Relaxed structures from a DFT study of interstitial H in amorphous In-Zn oxide (In:Zn = 5:1)

They can include metastable forms and reference structures, such as a clean host or a free molecule. Learned potentials proposed many of the starting structures, and made any amorphous part.

A periodic cell (HIn60O102Zn12, charge -1), relaxed in HSE06:
175
Lattice="13.3101 0 0 0 13.3101 0 0 0 13.3101" pbc="T T T"
O 1.938 4.723 0.017
O 4.357 7.186 0.04
O 12.077 12.644 0.109
In 2.605 8.691 0.164
In 12.679 10.39 0.309
O 2.834 12.642 0.44
O 6.602 0.361 0.53
In 9.851 2.413 0.548
In 5.655 2.286 0.567
O 0.311 1.958 0.75
In 8.027 5.123 0.788
In 5.796 8.597 0.837
O 7.982 8.782 0.821
Zn 11.322 6.764 0.88
O 3.505 2.243 1.03
O 9.607 12.078 1.078
In 0.072 3.969 1.156
In 3.524 5.575 1.182
O 1.209 9.987 1.256
In 1.948 0.906 1.439
O 7.725 3.111 1.353
O 4.029 9.53 1.548
In 9.413 10.153 1.716
O 11.275 3.418 1.921
O 9.539 6.049 1.889
In 8.006 13.086 1.906
O 6.705 6.182 1.976
In 2.976 11.284 1.99
In 11.372 12.8 2.063
O 9.872 1.085 2.191
O 2.54 7.272 2.217
O 11.867 10.77 2.271
O 7.68 11.169 2.647
O 5.498 1.966 2.741
O 12.091 6.579 2.748
In 8.103 7.591 2.749
O 1.256 12.476 2.683
O 1.039 4.678 2.847
O 4.222 4.838 2.961
O 6.09 8.641 2.974
O 9.785 8.726 3.112
In 10.754 4.982 3.307
In 0.835 6.768 3.349
O 1.961 1.842 3.435
In 7.533 2.758 3.391
In 3.782 2.921 3.426
In 0.346 10.416 3.354
O 4.511 11.921 3.401
In 3.861 8.452 3.521
O 12.159 0.417 3.758
O 7.565 0.717 3.77
In 10.908 2.086 3.824
In 5.999 5.628 3.844
O 2.394 10.065 3.773
In 6.258 10.565 3.973
In 5.42 0.312 4.082
O 9.341 3.502 4.186
O 13.229 8.564 4.183
In 11.286 7.971 4.354
In 0.826 0.108 4.486
In 0.864 3.433 4.508
O 12.141 3.726 4.602
O 6.414 3.828 4.712
O 7.635 6.816 4.672
O 4.736 6.915 4.87
O 9.692 11.813 5.009
O 10.737 6.03 5.16
O 1.758 6.565 5.221
O 4.697 9.651 5.178
O 13.133 11.559 5.197
O 4.6 1.715 5.396
O 2.77 3.688 5.4
In 3.254 11.106 5.388
O 6.377 12.315 5.413
O 10.159 1.147 5.587
O 2.503 12.981 5.613
In 8.32 0.017 5.658
Zn 6.22 7.988 5.751
O 7.17 9.742 5.842
O 0.611 1.806 5.925
In 11.397 12.655 5.851
In 3.514 5.574 6.018
O 10.041 8.517 5.972
Zn 9.331 3.034 6.234
In 2.704 1.64 6.35
Zn 11.921 4.824 6.318
In 8.995 6.595 6.315
In 9.123 10.343 6.315
In 5.924 2.876 6.574
O 7.744 1.837 6.7
O 1.959 9.988 6.732
In 1.501 7.863 6.844
Zn 13.232 10.346 6.831
O 12.802 8.321 7.138
O 5.13 4.666 7.168
O 8.392 4.706 7.16
In 6.221 11.092 7.18
O 10.977 3.388 7.335
O 3.336 7.058 7.42
O 7.185 7.297 7.412
O 11.293 10.82 7.362
Zn 12.476 1.996 7.53
O 8.148 12.041 7.458
O 0.044 5.188 7.607
O 4.32 11.814 7.564
O 12.048 0.117 7.665
O 10.534 6.659 8.011
In 10.893 8.795 8.01
O 3.12 1.409 8.288
O 8.973 9.541 8.353
In 6.558 5.546 8.465
In 2.524 10.946 8.516
Zn 7.75 1.472 8.638
O 5.806 1.748 8.645
In 9.892 4.678 8.711
In 12.632 6.687 8.808
O 0.423 10.798 8.926
In 4.559 0.052 9.024
O 0.23 2.361 9.142
O 1.305 7.728 9.161
In 7.326 8.456 9.19
O 6.537 10.4 9.224
In 11.984 11.994 9.178
Zn 0.193 4.21 9.432
In 3.568 7.492 9.389
O 3.697 9.549 9.474
In 8.544 11.395 9.518
O 8.939 2.897 9.676
O 8.334 5.572 9.846
O 5.728 7.177 9.798
O 8.431 0.218 9.906
In 1.861 1.403 9.922
O 11.605 4.936 9.943
O 2.743 12.505 9.905
O 11.947 8.388 9.964
O 5.859 4.422 10.133
Zn 5.012 2.713 10.239
O 10.501 11.032 10.313
In 0.623 9.173 10.493
O 11.565 0.131 10.749
In 10.054 1.505 10.673
O 5.489 12.581 10.729
O 3.313 6.046 10.805
O 8.608 8.576 10.924
In 4.921 10.527 10.906
O 3.29 2.488 10.96
In 7.646 3.884 11.119
Zn 8.499 6.717 11.423
In 1.335 5.734 11.478
In 10.686 8.647 11.584
O 1.197 0.536 11.655
In 5.146 5.874 11.697
O 8.182 11.55 11.718
In 7.15 0.143 11.799
O 6.448 2.21 11.767
O 0.259 10.764 11.755
In 11.12 4.775 11.918
In 2.046 11.967 11.928
O 11.347 2.597 12.139
O 1.257 7.795 12.118
O 3.152 10.235 12.071
In 10.225 12.095 12.241
O 7.126 5.749 12.35
O 10.241 6.71 12.3
O 5.978 9.427 12.255
Zn 7.852 9.747 12.343
In 12.714 1.037 12.368
O 9.247 0.828 12.503
O 9.211 4.037 12.603
Zn 3.104 3.24 12.68
H 13.16 7.909 12.908
O 10.511 10.101 13.029
O 4.805 4.288 13.195
O 12.3 8.281 13.245
O 12.482 5.368 13.298

A periodic cell (In60O102Zn12), relaxed in r2SCAN:
174
Lattice="13.3101 0 0 0 13.3101 0 0 0 13.3101" pbc="T T T"
O 2.126 4.799 0.103
O 12.046 12.636 0.137
In 2.809 8.862 0.312
In 12.848 10.541 0.3
Zn 11.888 7.134 0.391
O 6.535 0.35 0.469
In 9.897 2.499 0.483
O 2.878 12.756 0.545
In 5.688 2.295 0.555
O 0.229 2.022 0.794
In 7.856 5.114 0.807
In 5.835 8.665 0.902
O 7.936 8.666 0.934
In 0.174 4.101 0.985
O 3.506 2.349 1.103
In 3.848 5.655 1.23
O 9.588 12.174 1.232
O 7.749 3.062 1.316
O 11.338 3.934 1.315
In 1.903 0.998 1.448
O 1.267 10.044 1.372
O 4.153 9.668 1.721
In 9.316 10.17 1.761
In 7.88 13.084 1.888
O 6.438 6.122 1.992
O 9.23 5.953 2.077
O 2.67 7.353 2.07
In 2.983 11.377 2.091
In 11.391 12.821 2.126
O 10.14 1.296 2.176
O 11.882 10.735 2.245
O 12.142 6.814 2.312
O 7.492 11.151 2.546
O 5.559 1.981 2.744
O 1.182 12.522 2.715
O 0.931 4.777 2.804
In 8.024 7.546 2.793
In 10.816 5.041 3.03
O 4.124 4.888 3.132
In 0.881 6.868 3.058
O 6.044 8.576 3.118
O 9.653 8.81 3.225
In 7.588 2.786 3.388
In 3.783 2.911 3.378
In 0.348 10.433 3.4
O 1.925 1.883 3.462
O 4.433 12.006 3.545
In 3.815 8.393 3.706
O 7.654 0.719 3.763
O 12.088 0.321 3.925
O 2.382 10.08 3.888
In 10.871 2.021 4.025
In 5.976 5.599 3.96
In 6.177 10.549 3.991
In 5.455 0.374 4.135
O 9.385 3.503 4.203
In 11.266 8.045 4.207
O 13.276 8.496 4.261
In 0.823 3.483 4.441
O 12.084 3.728 4.382
In 0.794 0.114 4.545
O 7.649 6.762 4.718
O 6.464 3.792 4.77
O 2.16 6.899 4.772
O 10.808 6.078 4.908
O 9.655 11.791 4.987
O 4.829 6.929 5.083
O 13.141 11.483 5.248
O 4.674 9.719 5.329
O 4.51 1.798 5.361
O 6.366 12.338 5.447
O 2.63 3.786 5.481
In 3.259 11.225 5.469
O 2.42 13.07 5.748
In 8.309 13.305 5.714
O 10.17 1.125 5.801
Zn 6.328 7.972 5.797
O 7.181 9.727 5.817
O 0.496 1.866 5.9
In 11.379 12.533 5.891
O 10.102 8.499 5.957
Zn 11.824 4.869 6.11
In 3.463 5.628 6.074
In 9.07 6.559 6.247
Zn 9.276 3.053 6.273
In 1.422 8.088 6.256
In 9.113 10.305 6.32
In 2.615 1.764 6.379
In 5.863 2.879 6.606
O 7.707 1.837 6.683
O 1.938 10.083 6.762
Zn 13.231 10.403 6.978
O 8.436 4.683 7.145
O 5.083 4.705 7.186
O 12.938 8.314 7.224
In 6.16 11.025 7.172
O 11.085 3.413 7.316
O 0.026 5.214 7.304
Zn 12.4 1.801 7.388
O 7.276 7.278 7.437
O 11.265 10.781 7.393
O 2.805 7.016 7.463
O 8.115 11.989 7.473
O 4.263 11.786 7.596
O 12.123 13.272 7.696
O 10.623 6.554 7.839
In 10.892 8.741 7.976
O 3.137 1.566 8.307
In 6.581 5.546 8.436
O 8.965 9.515 8.374
Zn 7.758 1.487 8.614
O 5.815 1.788 8.625
In 2.468 10.911 8.63
Zn 13.01 3.926 8.678
In 9.929 4.715 8.72
In 12.739 6.691 8.695
In 4.52 0.093 8.972
O 0.385 10.645 9.022
O 0.132 2.208 9.11
In 7.313 8.405 9.236
O 6.475 10.342 9.218
In 12.018 11.916 9.296
In 3.351 7.399 9.399
In 8.525 11.375 9.519
O 8.981 2.926 9.621
O 3.519 9.454 9.635
O 5.6 7.168 9.727
O 8.479 0.238 9.847
O 11.868 8.378 9.83
In 1.859 1.468 9.947
O 11.781 4.958 9.878
O 8.402 5.645 9.854
O 1.065 7.175 9.893
O 2.673 12.609 9.87
O 5.907 4.439 10.103
Zn 5.017 2.75 10.217
O 10.502 10.95 10.421
In 10.086 1.501 10.625
O 5.465 12.604 10.652
O 11.565 0.078 10.793
O 3.301 5.848 10.788
In 0.437 9.089 10.815
O 8.562 8.54 10.936
In 4.992 10.493 10.914
O 3.315 2.551 10.984
In 7.685 3.912 11.093
In 10.618 8.865 11.438
Zn 8.654 6.707 11.523
In 5.203 5.973 11.62
In 7.114 0.18 11.725
O 6.457 2.233 11.718
O 0.412 10.984 11.748
O 8.113 11.61 11.661
O 1.29 0.692 11.776
In 1.494 6.087 11.805
In 11.183 4.795 11.914
O 11.392 2.634 12.003
In 2.206 12.108 11.958
O 7.163 5.815 12.314
O 10.443 6.766 12.292
O 1.61 8.058 12.258
O 6.092 9.44 12.279
O 3.397 10.469 12.267
In 10.135 12.128 12.333
In 12.716 1.033 12.375
Zn 7.962 9.763 12.422
O 9.257 0.867 12.494
O 9.22 4.11 12.551
Zn 3.212 3.32 12.691
O 12.353 8.734 12.669
O 12.954 5.531 12.774
O 9.994 10.09 13.041
O 4.955 4.308 13.208
O 4.481 7.252 13.282
